Relaxed point defects in Zr2ZnN (Cmcm)

Each is one defect in a periodic cell, named by the atoms that it adds and removes. Nearby atoms may have rearranged, and its site needn't be the most stable one. Unless it was free, the lattice is the bulk crystal's, which may come from another functional.

One N vacancy (N11Zn12Zr24), relaxed in r2SCAN:
47
Lattice="3.2816 0 -8.8804 -1.6408 -8.5646 4.4402 -9.8447 0 0" pbc="T T T"
Zn -1.641 -0.659 -7.77
Zn -4.937 -0.648 -7.783
Zn 1.656 -0.648 -7.757
Zr -6.565 -4.98 -5.614
Zr -3.29 -4.965 -5.561
Zr 0.009 -4.969 -5.552
Zr -6.571 -1.833 -5.576
Zr -3.273 -1.814 -5.557
Zr -0.002 -1.817 -5.555
N -4.923 -3.374 -5.55
N -1.641 -3.385 -5.542
N 1.64 -3.388 -5.547
N -6.559 -5.186 -3.368
Zr -4.921 -6.752 -3.319
Zr -1.642 -6.752 -3.341
Zr -8.204 -6.745 -3.33
N -3.282 -5.183 -3.33
N -0.005 -5.186 -3.292
Zr -8.204 -3.616 -3.33
Zr -4.932 -3.604 -3.343
Zr -1.631 -3.604 -3.317
Zn -8.204 -0.707 -3.33
Zn -4.935 -0.682 -3.333
Zn -1.628 -0.682 -3.327
Zn -6.57 -7.892 -1.117
Zn -3.27 -7.883 -1.11
Zn -0.004 -7.868 -1.078
Zr -6.573 -4.969 -1.108
Zr -3.274 -4.965 -1.099
N -8.203 -3.388 -1.113
N -4.922 -3.385 -1.118
N -1.64 -3.374 -1.111
Zr -6.561 -1.817 -1.105
Zr -3.29 -1.814 -1.103
Zr 0.008 -1.833 -1.084
Zr 0.002 -4.98 -1.047
Zr -8.164 -6.796 1.11
Zr -1.681 -6.796 1.11
Zr -4.922 -6.746 1.11
N -6.528 -5.177 1.102
N -3.317 -5.177 1.118
Zr -4.922 -3.581 1.11
Zr -8.111 -3.55 1.11
Zr -1.734 -3.55 1.11
Zn -9.84 -7.868 3.298
Zn -6.574 -7.883 3.33
Zn -3.275 -7.892 3.337
